Relaxed structures from a DFT study of interstitial H near the interface of Si3N4 on the polar faces of GaN

They can include metastable forms and reference structures, such as a clean host or a free molecule. Learned potentials proposed many of the starting structures, and made any amorphous part.

A periodic cell (Ga75H22N146Si50, charge -1), relaxed in HSE06:
293
Lattice="11.4786 0 0 -0.4415 11.4701 0 -0.2932 -0.2245 23.9293" pbc="T T T"
H 7.497 10.263 0.067
N 0.052 6.648 0.572
N 6.175 4.979 0.747
N 3.865 2.745 0.799
N 9.245 4.427 0.771
N 4.312 11.114 0.762
N 1.679 0.466 0.902
N 7.015 1.98 0.874
N 0.807 3.575 0.864
N 3.078 5.798 0.903
N 5.277 8.094 0.897
N 2.168 8.887 0.852
N 10.525 9.666 0.872
N 10.097 1.237 0.971
N 8.323 7.373 0.96
N 7.45 10.4 1.065
Ga 6.546 0.27 1.439
Ga 3.391 0.935 1.43
Ga 8.721 2.541 1.4
Ga 5.703 3.192 1.406
Ga 4.793 6.261 1.387
Ga 1.803 7.053 1.378
Ga 10.155 7.848 1.382
Ga 0.842 10.21 1.422
Ga 0.432 1.717 1.474
Ga 2.616 4.096 1.468
Ga 11.007 4.89 1.461
Ga 7.868 5.575 1.48
Ga 3.928 9.362 1.484
Ga 7.002 8.618 1.585
Ga 9.225 10.929 1.567
N 6.548 0.196 3.415
N 3.49 0.963 3.402
N 0.378 1.761 3.435
N 8.79 2.532 3.39
N 5.66 3.273 3.382
N 2.588 4.011 3.419
N 10.992 4.839 3.383
N 7.89 5.563 3.406
N 4.837 6.325 3.379
N 1.706 7.103 3.37
N 10.121 7.852 3.351
N 3.922 9.376 3.412
N 0.822 10.136 3.4
N 7.009 8.618 3.492
N 9.223 10.921 3.481
Ga 1.707 0.462 4.017
Ga 7.004 2.001 3.989
Ga 3.914 2.744 4.037
Ga 0.83 3.53 4.044
Ga 9.226 4.295 4.031
Ga 6.114 5.038 4.029
Ga 3.046 5.817 3.975
Ga -0.033 6.61 4.043
Ga 8.362 7.345 4.041
Ga 2.138 8.874 4.032
Ga 10.102 1.258 4.065
Ga 5.234 8.087 4.061
Ga 10.558 9.634 4.052
Ga 7.438 10.424 4.075
Ga 4.354 11.17 4.055
N 3.033 5.812 5.949
N 1.701 0.461 5.99
N 10.101 1.234 6.018
N 7.005 1.99 5.962
N 3.908 2.749 5.99
N 0.823 3.524 5.993
N 9.225 4.291 5.977
N 6.123 5.04 5.974
N -0.057 6.59 5.988
N 8.351 7.354 5.982
N 5.232 8.1 5.999
N 2.141 8.881 5.982
N 10.545 9.645 5.996
N 7.449 10.417 6.014
N 4.348 11.166 6.004
Ga 6.556 0.216 6.626
Ga 3.458 0.972 6.635
Ga 0.395 1.74 6.649
Ga 8.762 2.504 6.609
Ga 5.676 3.252 6.604
Ga 2.591 4.034 6.615
Ga 10.991 4.799 6.619
Ga 7.887 5.564 6.584
Ga 4.79 6.305 6.605
Ga 1.724 7.09 6.6
Ga 10.111 7.876 6.633
Ga 7.005 8.624 6.601
Ga 3.904 9.378 6.617
Ga 0.826 10.155 6.647
Ga 9.221 10.914 6.639
N 7.88 5.571 8.516
N 1.719 7.09 8.539
N 7 8.628 8.539
N 6.547 0.198 8.581
N 3.453 0.971 8.587
N 0.395 1.734 8.616
N 8.758 2.503 8.559
N 5.668 3.244 8.552
N 2.583 4.024 8.57
N 10.996 4.796 8.565
N 4.791 6.293 8.55
N 10.11 7.904 8.576
N 3.897 9.362 8.554
N 0.822 10.15 8.611
N 9.217 10.91 8.594
Ga 9.206 4.308 9.138
Ga 8.335 7.356 9.14
Ga 5.236 8.086 9.145
Ga 10.089 1.231 9.202
Ga 6.991 1.984 9.198
Ga 3.901 2.755 9.225
Ga 6.129 5.021 9.165
Ga 3.016 5.807 9.204
Ga -0.05 6.604 9.154
Ga 2.141 8.857 9.223
Ga 7.444 10.4 9.202
Ga 4.319 11.143 9.19
Ga 1.713 0.447 9.29
Ga 0.839 3.521 9.254
Ga 10.549 9.681 9.301
N 8.341 7.374 11.049
N 10.062 1.243 11.137
N 9.196 4.345 11.056
N 6.141 4.983 11.109
N 3.003 5.81 11.142
N -0.067 6.635 11.069
N 5.247 8.05 11.074
N 4.277 11.09 11.12
N 6.989 1.963 11.157
N 3.897 2.758 11.173
N 0.828 3.533 11.245
N 2.148 8.823 11.168
N 7.427 10.394 11.165
N 1.717 0.429 11.258
N 10.552 9.741 11.324
Ga 6.475 0.159 11.72
Ga 8.771 2.567 11.686
Ga 10.955 4.868 11.663
Ga 7.867 5.62 11.728
Ga 4.797 6.256 11.697
Ga 10.084 7.897 11.747
Ga 6.997 8.586 11.71
Ga 3.929 9.278 11.749
Ga 0.352 1.712 11.844
Ga 5.665 3.218 11.78
Ga 1.665 7.05 11.821
Ga 3.487 0.962 11.869
Ga 2.608 4.059 11.918
Ga 9.125 11.002 11.874
Ga 0.935 10.101 11.988
H 3.72 1.116 13.44
H 0.206 1.514 13.384
N 8.938 2.95 13.528
N 6.115 0.024 13.55
N 10.78 5.195 13.591
N 8.072 5.757 13.643
N 5.03 6.103 13.578
N 9.969 7.809 13.636
N 6.98 8.273 13.592
N 1.366 7.128 13.738
N 4.061 8.667 13.718
N 2.96 4.308 13.778
N 9.026 -0.012 13.911
N 5.591 3.137 13.866
N 1.611 9.807 13.884
H -0.022 4.539 14.009
H 6.561 3.398 14.075
Si 9.147 4.559 14.086
H 4.25 9.597 14.116
Si 8.38 7.399 14.163
Si 5.491 7.607 14.186
Si 4.561 4.662 14.341
Si -0.252 6.833 14.279
H 0.497 2.665 14.422
Si 2.381 8.324 14.451
H 9.339 10.965 14.451
Si 5.636 1.35 14.591
Si 6.968 11.174 14.618
Si 8.859 1.708 14.68
N 0.587 3.403 15.121
Si 0.941 10.573 15.179
N 7.292 1.372 15.28
Si 2.195 3.944 15.255
N 1.579 0.777 15.441
N 10.702 10.619 15.524
N 9.212 4.274 15.748
N 10.163 1.822 15.818
N 3.388 2.767 15.799
N 4.671 0.485 15.876
N 5.667 7.653 15.892
N 8.422 7.806 15.868
N 6.588 10.167 15.917
N -0.453 6.763 16.02
Si 10.658 3.446 16.143
N 4.707 4.876 16.056
N 2.793 8.045 16.12
Si -0.05 0.765 16.151
Si 3.046 1.207 16.243
H 9.021 5.037 16.384
N 1.951 5.296 16.368
Si 7.011 8.574 16.447
N 1.252 9.958 16.8
Si 4.551 3.384 16.937
Si 9.715 7.49 16.947
Si 4.347 7.953 16.872
Si 5.261 10.874 16.9
H 6.437 2.084 17.049
Si 0.497 5.784 17.138
Si 3.445 5.439 17.179
Si -0.405 10.118 17.152
N 4.204 9.603 17.471
N -0.353 4.243 17.558
Si 2.483 9.164 17.568
N 5.686 2.383 17.669
N -0.096 0.246 17.827
N 2.586 1.395 17.881
N 10.233 8.897 17.88
H 6.756 5.835 18.005
N 6.784 0.125 18.149
H 8.898 2.197 18.131
N 3.507 4.035 18.132
N 3.98 6.771 18.076
N 9.285 6.345 18.16
N 7.046 8.765 18.151
H 2.035 0.659 18.292
N 0.52 6.811 18.557
N 9.713 2.21 18.736
Si 7.333 10.378 18.845
Si 2.772 2.761 18.912
Si 10.125 3.915 18.967
Si 7.833 5.792 19.006
Si 10.399 0.704 19.135
Si 5.8 1.299 19.122
N 2.052 8.908 19.307
Si 10.509 6.503 19.379
N 8.971 10.729 19.375
N 8.472 4.288 19.493
Si 10.084 9.334 19.584
Si 6.501 8.124 19.735
Si 4.18 6.354 19.817
N 4.942 -0.113 19.922
Si 1.503 7.347 19.917
N 4.03 2.291 19.98
N 1.462 3.129 19.963
N 10.988 4.97 20.052
N 5.205 5.089 20.144
N 2.463 5.97 20.242
N 4.863 8.004 20.237
N 6.436 2.425 20.314
N 7.479 6.865 20.332
N 9.878 7.815 20.302
N 6.679 9.77 20.313
N 2.155 0.399 20.472
N -0.061 9.987 20.535
Si 5.066 3.519 20.628
Si 1.184 4.734 20.61
Si 1.704 10.136 20.557
Si 7.869 3.193 20.728
Si 3.807 0.778 20.767
N 10.967 1.171 20.764
Si 4.771 9.753 20.782
Si 1.147 1.703 20.958
H -0.444 10.792 21.031
Si 8.689 7.412 21.49
H 0.069 8.273 21.543
Si 9.502 1.752 21.586
N 0.645 7.434 21.57
N 3.112 9.91 21.672
Si 7.283 10.139 21.906
N 8.472 0.321 22.164
N 7.498 4.075 22.259
N 0.801 4.864 22.336
N 4.091 0.961 22.444
N 4.64 3.615 22.351
N 9.557 6.055 22.4
N 8.218 8.79 22.352
N 5.537 10.181 22.381
N 1.701 2.323 22.497
H 5.781 6.09 22.544
H 7.681 0.832 22.574
N 10.213 3.047 22.605
Si -0.156 6.261 22.658
Si 9.045 4.407 22.931
Si 5.921 4.662 22.89
Si 4.052 10.848 22.927
Si 3.497 2.451 22.989
Si 0.438 3.361 23.061
H 5.046 7.938 23.81
H 1.918 8.67 23.76
H 10.091 9.474 23.789
H 9.756 0.896 23.891
H 7.981 7.304 23.879

A periodic cell (Ga150H43N292Si100, charge +1), relaxed in HSE06:
585
Lattice="11.0371 11.4701 0 -11.9201 11.4701 0 -0.2932 -0.2245 23.9293" pbc="T T T"
H -4.263 10.307 0.018
H 7.38 10.245 0.058
N -1.768 12.707 0.441
N 0.016 6.611 0.535
N -0.421 18.106 0.544
N -2.305 4.375 0.681
N -2.745 15.883 0.679
N 0.72 3.521 0.8
N 2.147 8.853 0.832
N -0.954 9.633 0.785
N -7.194 11.09 0.763
N 4.299 11.086 0.777
N -4.94 13.435 0.81
N 6.516 13.435 0.847
N -8.107 14.176 0.813
N 3.375 14.189 0.838
N 0.308 15.041 0.831
N -5.807 16.447 0.754
N 5.681 16.449 0.765
N 1.699 20.337 0.849
N 3.029 5.763 0.875
N -3.185 7.356 0.921
N -6.229 8.084 0.899
N 5.24 8.066 0.9
N -10.276 11.905 0.878
N 1.231 11.902 0.852
N 2.603 17.252 0.887
N -3.631 18.824 0.936
N -1.429 21.116 0.861
N -4.076 10.404 1.004
N 9.596 12.668 0.965
N 7.407 10.376 1.058
Ga -3.194 13.973 1.246
Ga -1.354 7.838 1.348
Ga -2.261 10.974 1.312
Ga 2.556 4.067 1.45
Ga -0.526 4.866 1.41
Ga 4.729 6.245 1.413
Ga 1.764 7.024 1.367
Ga 0.823 10.182 1.391
Ga -5.406 11.742 1.447
Ga -8.57 12.366 1.445
Ga -0.051 13.154 1.358
Ga 8.301 14.012 1.416
Ga -6.248 14.639 1.399
Ga 5.159 14.7 1.45
Ga -0.982 16.349 1.415
Ga 4.294 17.748 1.425
Ga 1.324 18.506 1.376
Ga -1.799 19.299 1.369
Ga 0.367 21.653 1.421
Ga 0.391 1.669 1.462
Ga -3.636 5.569 1.456
Ga -7.582 9.345 1.494
Ga 3.893 9.325 1.491
Ga 6.05 11.652 1.492
Ga 2.914 12.368 1.454
Ga 2.11 15.564 1.47
Ga -4.091 17.025 1.455
Ga -4.491 8.619 1.559
Ga 6.968 8.581 1.584
Ga 9.187 10.882 1.572
N -0.529 4.819 3.335
N -1.384 7.841 3.309
N -2.271 10.936 3.292
N -0.098 13.211 3.334
N -3.136 13.974 3.264
N -0.965 16.299 3.337
N -1.829 19.306 3.335
N 0.337 1.74 3.415
N 2.545 3.99 3.396
N -3.614 5.549 3.376
N 4.795 6.307 3.382
N 1.676 7.084 3.35
N -7.582 9.363 3.413
N 3.896 9.361 3.411
N 0.802 10.12 3.362
N -5.402 11.663 3.398
N 6.081 11.671 3.416
N -8.464 12.412 3.401
N 3.022 12.416 3.403
N 8.296 13.986 3.361
N -6.287 14.726 3.36
N 5.202 14.721 3.374
N 2.116 15.47 3.41
N -4.062 17.015 3.377
N 4.365 17.783 3.39
N 1.237 18.558 3.361
N 0.351 21.59 3.394
N -4.487 8.612 3.461
N 6.977 8.601 3.486
N 9.188 10.898 3.478
Ga 0.792 3.511 4.031
Ga -2.282 4.287 4.022
Ga 3.006 5.795 3.977
Ga -0.066 6.596 4.017
Ga -3.139 7.339 4.019
Ga 2.105 8.856 4.024
Ga -0.962 9.645 3.976
Ga -4.035 10.429 4.006
Ga -10.245 11.913 4.023
Ga 1.223 11.918 3.987
Ga -1.842 12.706 3.988
Ga -4.922 13.465 3.951
Ga 6.533 13.461 4.037
Ga -8.036 14.198 4.026
Ga 3.432 14.2 4.041
Ga 0.345 14.977 4.001
Ga -2.722 15.734 3.981
Ga -5.834 16.492 4.019
Ga 5.653 16.505 4.031
Ga 2.57 17.276 3.988
Ga -0.505 18.061 4.028
Ga -3.584 18.793 4.034
Ga 1.671 20.329 4.034
Ga -6.26 8.086 4.061
Ga 5.203 8.068 4.069
Ga 7.413 10.398 4.086
Ga -7.147 11.157 4.057
Ga 4.317 11.15 4.07
Ga 9.629 12.704 4.061
Ga -1.388 21.082 4.053
N 3.009 5.797 5.943
N -0.96 9.643 5.933
N -4.922 13.454 5.923
N -2.714 15.741 5.931
N 2.574 17.27 5.95
N -1.402 1.224 6.006
N 0.799 3.511 5.976
N -2.273 4.277 5.96
N -0.077 6.577 5.962
N -3.144 7.34 5.957
N -6.258 8.091 5.991
N 5.21 8.087 6
N 2.119 8.87 5.969
N -4.033 10.411 5.956
N 7.425 10.405 6.014
N -7.144 11.156 5.999
N 4.329 11.154 6.006
N -10.24 11.92 5.987
N 1.237 11.923 5.959
N -1.836 12.69 5.951
N 6.544 13.449 5.976
N -8.03 14.208 5.976
N 3.45 14.209 5.983
N 0.358 14.976 5.954
N -5.816 16.498 5.959
N 5.666 16.496 5.966
N -0.516 18.045 5.972
N -3.588 18.809 5.972
N 1.683 20.34 5.98
N -1.394 21.103 5.992
Ga 0.375 1.729 6.648
Ga -2.729 2.496 6.62
Ga 2.571 4.02 6.609
Ga -0.505 4.791 6.612
Ga -3.606 5.557 6.58
Ga 4.77 6.29 6.603
Ga 1.703 7.079 6.594
Ga -1.384 7.875 6.604
Ga -4.481 8.624 6.579
Ga 6.986 8.606 6.603
Ga -7.588 9.368 6.616
Ga 3.88 9.363 6.621
Ga 0.798 10.146 6.621
Ga -2.271 10.909 6.609
Ga 9.203 10.901 6.641
Ga -5.368 11.677 6.597
Ga 6.093 11.669 6.642
Ga -8.478 12.432 6.632
Ga 2.99 12.431 6.631
Ga -0.072 13.197 6.623
Ga -3.167 13.958 6.582
Ga -6.256 14.708 6.59
Ga 5.212 14.717 6.618
Ga 2.123 15.491 6.606
Ga -0.951 16.251 6.596
Ga -4.047 17.014 6.569
Ga 4.333 17.768 6.605
Ga 1.263 18.549 6.6
Ga -1.827 19.33 6.628
Ga -10.67 10.143 6.65
N -3.606 5.565 8.511
N -6.694 6.285 8.548
N 4.781 6.284 8.547
N 1.712 7.084 8.535
N -4.484 8.624 8.52
N 6.988 8.618 8.539
N -3.166 13.963 8.533
N -6.258 14.703 8.54
N -0.934 16.254 8.545
N -4.046 17.029 8.503
N 1.272 18.55 8.538
N 0.386 1.725 8.614
N -2.73 2.498 8.562
N 2.574 4.015 8.563
N -0.491 4.79 8.556
N -1.374 7.901 8.551
N -7.586 9.352 8.552
N 3.884 9.354 8.557
N -10.663 10.143 8.612
N 0.811 10.144 8.59
N -2.268 10.906 8.568
N 9.207 10.903 8.593
N -5.375 11.661 8.558
N 6.094 11.661 8.588
N -8.475 12.433 8.584
N 2.997 12.433 8.582
N -0.058 13.194 8.594
N 5.215 14.707 8.559
N 2.13 15.485 8.56
N -1.818 19.364 8.569
Ga -2.278 4.304 9.14
Ga -0.057 6.601 9.146
Ga -3.147 7.355 9.128
Ga -6.244 8.078 9.144
Ga 5.224 8.076 9.149
Ga -2.721 15.765 9.13
Ga -0.498 18.062 9.146
Ga -3.592 18.814 9.133
Ga -1.397 1.224 9.206
Ga -5.356 5.017 9.17
Ga 3.008 5.797 9.202
Ga -9.342 8.849 9.223
Ga 2.126 8.855 9.225
Ga -4.038 10.395 9.187
Ga 7.435 10.39 9.204
Ga -7.16 11.136 9.18
Ga 4.305 11.136 9.193
Ga -1.839 12.695 9.192
Ga -4.93 13.446 9.185
Ga 6.54 13.448 9.205
Ga -8.024 14.217 9.22
Ga 3.446 14.217 9.227
Ga 0.386 14.979 9.243
Ga -5.797 16.482 9.157
Ga 2.569 17.265 9.204
Ga 0.832 3.513 9.251
Ga -0.938 9.677 9.285
Ga -10.213 11.91 9.294
Ga 1.257 11.908 9.285
Ga -1.378 21.141 9.296
N -3.13 7.374 11.041
N -3.577 18.841 11.044
N -1.416 1.241 11.141
N -2.278 4.342 11.059
N -5.334 4.979 11.117
N 3.006 5.802 11.145
N -0.056 6.633 11.064
N -6.224 8.038 11.078
N 5.244 8.045 11.081
N -7.195 11.084 11.115
N 4.274 11.087 11.124
N -1.856 12.71 11.131
N -2.722 15.805 11.052
N -5.779 16.45 11.105
N 2.569 17.266 11.147
N -0.5 18.097 11.062
N 0.833 3.528 11.243
N -9.323 8.819 11.171
N 2.143 8.829 11.182
N -4.045 10.389 11.155
N 7.426 10.39 11.168
N -4.925 13.428 11.15
N 6.547 13.429 11.166
N -8.022 14.223 11.172
N 3.452 14.222 11.178
N 0.388 14.994 11.237
N -0.925 9.738 11.317
N -10.198 11.896 11.272
N 1.273 11.892 11.262
N -1.364 21.206 11.323
Ga -2.708 2.564 11.691
Ga -0.514 4.866 11.655
Ga -3.605 5.622 11.723
Ga -6.678 6.246 11.711
Ga 4.8 6.249 11.702
Ga -1.383 7.894 11.736
Ga -4.474 8.583 11.707
Ga 6.998 8.581 11.707
Ga -7.541 9.271 11.748
Ga -5.438 11.623 11.711
Ga 6.031 11.624 11.723
Ga -3.145 14.03 11.696
Ga -0.96 16.33 11.653
Ga -4.049 17.086 11.718
Ga -1.828 19.359 11.734
Ga 0.353 1.711 11.848
Ga 1.678 7.049 11.822
Ga 3.928 9.276 11.754
Ga -0.09 13.179 11.847
Ga -6.25 14.683 11.769
Ga 5.221 14.684 11.782
Ga 1.236 18.513 11.813
Ga 2.612 4.052 11.922
Ga -2.348 10.999 11.863
Ga 9.127 10.996 11.865
Ga -8.422 12.428 11.865
Ga 3.042 12.428 11.87
Ga 2.163 15.519 11.927
Ga -10.538 10.093 11.99
Ga 0.927 10.101 12.009
H 0.192 1.538 13.392
H -8.143 12.59 13.445
H -0.229 12.988 13.392
N -2.544 2.957 13.537
N -5.791 11.475 13.544
H 3.289 12.581 13.451
N -2.963 14.416 13.547
N -0.672 5.193 13.591
N -3.382 5.774 13.637
N -6.447 6.083 13.605
N 5.029 6.1 13.592
N -1.469 7.812 13.634
N -4.478 8.271 13.597
N 6.988 8.276 13.595
N 5.661 11.481 13.556
N -1.119 16.658 13.584
N -3.833 17.235 13.632
N -1.92 19.272 13.628
N 1.41 7.125 13.746
N -7.392 8.652 13.736
N 4.06 8.676 13.745
N 0.965 18.585 13.737
N 2.969 4.284 13.796
N 2.51 15.747 13.804
N -9.842 9.793 13.908
N -2.874 11.463 13.933
N 8.58 11.467 13.922
N -6.321 14.599 13.861
N 5.135 14.594 13.879
H 0.001 4.536 14.004
N 1.566 9.81 13.965
H -0.455 15.994 14.007
Si -2.317 4.568 14.075
H -7.196 9.587 14.121
H 4.267 9.61 14.126
H 6.105 14.849 14.092
H -5.35 14.853 14.072
Si -2.76 16.036 14.078
Si -3.517 18.876 14.146
Si -3.062 7.412 14.154
Si -5.96 7.59 14.195
Si 5.5 7.606 14.191
Si -0.208 6.831 14.267
Si -7.343 16.117 14.346
Si -0.655 18.292 14.258
H 0.49 2.687 14.432
Si 4.113 16.109 14.363
Si 2.388 8.336 14.486
H -2.137 10.97 14.484
H 9.33 10.973 14.456
H 0.019 14.123 14.471
Si 1.971 19.78 14.464
Si -4.498 11.174 14.616
Si 6.963 11.18 14.617
Si -6.285 12.805 14.571
Si 5.173 12.809 14.588
Si -3.061 13.182 14.709
Si 8.4 13.185 14.687
N 0.594 3.395 15.161
Si -10.5 10.593 15.185
N 0.119 14.868 15.162
Si 2.214 3.918 15.273
Si 0.904 10.595 15.261
N -4.639 12.839 15.28
N 6.83 12.845 15.283
Si 1.738 15.383 15.275
N -10.318 12.273 15.419
N 1.089 12.272 15.516
N -1.177 22.112 15.549
N -2.257 4.312 15.741
N -0.797 10.645 15.689
N -2.709 15.789 15.744
N -1.342 1.832 15.842
N -8.502 14.228 15.836
N -3.449 19.323 15.849
N -5.761 7.636 15.906
N 5.697 7.655 15.9
N -2.989 7.852 15.862
N -4.867 10.169 15.922
N 6.597 10.178 15.926
N -7.226 11.938 15.891
N 4.224 11.947 15.906
N -1.806 13.305 15.912
N 2.927 14.216 15.854
N -0.371 6.778 16.019
N -0.828 18.242 16.004
Si -0.032 0.809 16.127
Si -0.84 3.452 16.149
N -7.179 16.322 16.072
N 4.26 16.305 16.093
N -8.649 8.024 16.158
N 2.814 8.043 16.178
Si -8.848 12.659 16.241
Si -1.3 14.93 16.176
H -2.403 5.106 16.349
Si -0.53 12.273 16.288
Si 2.586 12.653 16.285
N 1.98 5.247 16.42
Si -4.422 8.584 16.436
Si 7.043 8.589 16.431
H -2.878 16.576 16.355
N 1.509 16.724 16.408
N -10.151 10.031 16.834
Si -1.652 7.579 16.902
Si -7.08 7.923 16.894
Si 4.39 7.944 16.902
N 1.298 10.029 16.902
Si -6.18 10.866 16.91
Si 5.277 10.875 16.911
Si -2.105 19.048 16.877
H -5.459 13.509 17.045
Si -7.324 14.827 16.96
Si 4.09 14.817 16.987
H 5.966 13.525 17.056
Si 3.49 5.407 17.197
Si 0.516 5.745 17.155
Si 3.003 16.869 17.206
Si 0.051 17.219 17.153
Si -0.776 21.667 17.181
Si -0.353 10.198 17.308
N -7.215 9.577 17.505
N 4.252 9.59 17.522
N -0.401 4.202 17.599
Si -8.949 9.161 17.567
Si 2.522 9.168 17.601
N -0.85 15.687 17.616
N -6.179 13.83 17.697
N 5.252 13.838 17.718
N -0.087 0.337 17.83
H -4.658 6.059 17.835
N -1.155 8.906 17.949
N -9.301 12.847 17.877
N 2.158 12.831 17.933
H -5.102 17.535 17.854
N -1.579 20.4 17.871
N -0.575 11.785 18.011
N -2.061 6.425 18.093
N 4.091 6.715 18.105
N 7.091 8.782 18.144
N -2.512 17.92 18.087
N 3.631 18.171 18.101
N 3.582 4.021 18.19
N -4.379 8.765 18.152
N -5.049 11.589 18.167
N 6.405 11.608 18.155
N 3.061 15.48 18.212
H -9.809 12.095 18.314
H 1.613 12.089 18.344
H 8.259 13.651 18.535
N 0.618 6.732 18.598
N 0.165 18.226 18.579
H -3.17 13.622 18.68
Si -3.54 6.005 18.791
Si 7.385 10.382 18.837
Si -3.979 17.483 18.803
Si -4.092 10.359 18.878
Si -9.167 14.216 18.889
Si 2.232 14.207 18.943
N -1.899 2.208 19.047
Si -1.43 3.912 19.012
Si -5.991 12.76 19.141
Si 5.472 12.758 19.143
N -2.261 13.686 19.127
Si -1.849 15.37 19.055
Si -1.072 0.698 19.161
N -3.127 4.439 19.343
N 2.119 8.849 19.339
N -9.359 8.851 19.303
N -3.548 15.918 19.344
Si -0.898 6.505 19.383
N 9.019 10.708 19.353
Si -1.547 12.159 19.423
Si -1.348 18.003 19.372
N -2.483 10.668 19.504
Si -1.353 9.293 19.649
Si -1.784 20.795 19.569
Si -4.967 8.125 19.712
Si 6.538 8.163 19.725
Si 4.309 6.306 19.827
Si 3.831 17.76 19.819
N 1.404 3.089 19.911
Si 1.619 7.27 19.938
N -6.896 11.393 19.943
Si 1.164 18.747 19.923
N 4.555 11.425 19.952
N 0.857 14.509 19.97
N -0.54 4.955 20.066
N -8.034 13.741 20.068
N 3.361 13.774 20.14
N -0.983 16.467 20.076
N -3.977 6.855 20.247
N -6.471 16.39 20.187
N 4.978 16.385 20.192
N 2.593 5.881 20.277
N -1.574 7.765 20.326
N -6.574 7.93 20.264
N 4.931 7.963 20.271
N -4.818 9.747 20.317
N 6.698 9.803 20.309
N 2.124 17.344 20.27
N -4.4 18.358 20.252
N -2.016 19.29 20.292
Si -4.391 4.073 20.425
N -9.729 11.8 20.434
N -5.49 13.964 20.358
N 5.953 13.968 20.357
Si -4.791 15.533 20.439
Si -9.742 10.077 20.531
N 1.71 11.792 20.519
N -0.451 21.4 20.528
Si 1.162 4.674 20.592
N -0.008 9.88 20.607
Si 1.738 10.066 20.583
Si 0.684 16.14 20.612
Si -6.998 14.838 20.742
N -0.406 1.046 20.779
Si -6.678 9.74 20.79
Si 4.835 9.776 20.803
Si -8.103 12.19 20.774
Si 3.344 12.207 20.807
Si 4.449 14.839 20.761
Si 1.206 1.644 20.917
H -0.816 22.211 21.028
H -0.368 10.693 21.12
N -0.923 12.407 21.142
Si 0.693 13.076 21.052
Si -2.786 7.362 21.468
H 0.153 8.196 21.513
Si -3.213 18.894 21.47
N 0.251 18.851 21.539
H -0.299 19.706 21.485
N 0.697 7.334 21.554
N -8.33 9.896 21.641
Si -1.785 1.419 21.735
N 3.177 9.904 21.667
Si -4.206 10.082 21.917
Si 7.342 10.196 21.904
N 8.162 11.738 22.108
N -4.14 4.297 22.178
N -3.543 11.74 22.152
N -4.557 15.788 22.177
N 0.758 4.784 22.307
N -3.276 8.725 22.329
N 8.206 8.779 22.335
N 0.332 16.312 22.323
N -1.941 5.99 22.357
N -5.942 10.139 22.397
N 5.581 10.211 22.395
N -7.411 15.097 22.394
N 4.074 15.105 22.425
N -2.372 17.522 22.355
N 1.665 2.261 22.472
N -1.402 2.963 22.456
H -4.35 12.282 22.478
N -7.835 12.404 22.454
N 3.65 12.424 22.488
Si -2.112 12.731 22.502
N 1.23 13.781 22.539
N -1.801 14.512 22.52
H -5.997 6.14 22.577
H 5.468 6.12 22.566
Si -0.171 6.199 22.638
Si -0.611 17.72 22.639
Si -2.54 4.373 22.831
Si -2.952 15.886 22.834
Si -7.425 10.822 22.941
Si 4.081 10.836 22.947
Si -6.144 16.193 22.929
Si 5.324 16.208 22.937
Si 0.375 3.288 23.003
Si -8.496 13.862 23.018
Si 2.966 13.882 23.041
Si -0.072 14.834 23.037
H 1.91 8.628 23.742
H -1.317 9.391 23.696
H -3.528 7.3 23.842
H -6.486 7.913 23.811
H 5 7.895 23.812
H 6.223 13.168 23.755
H 1.45 20.118 23.758
H -1.864 20.928 23.777
H 9.186 12.28 23.895
H -3.97 18.77 23.856
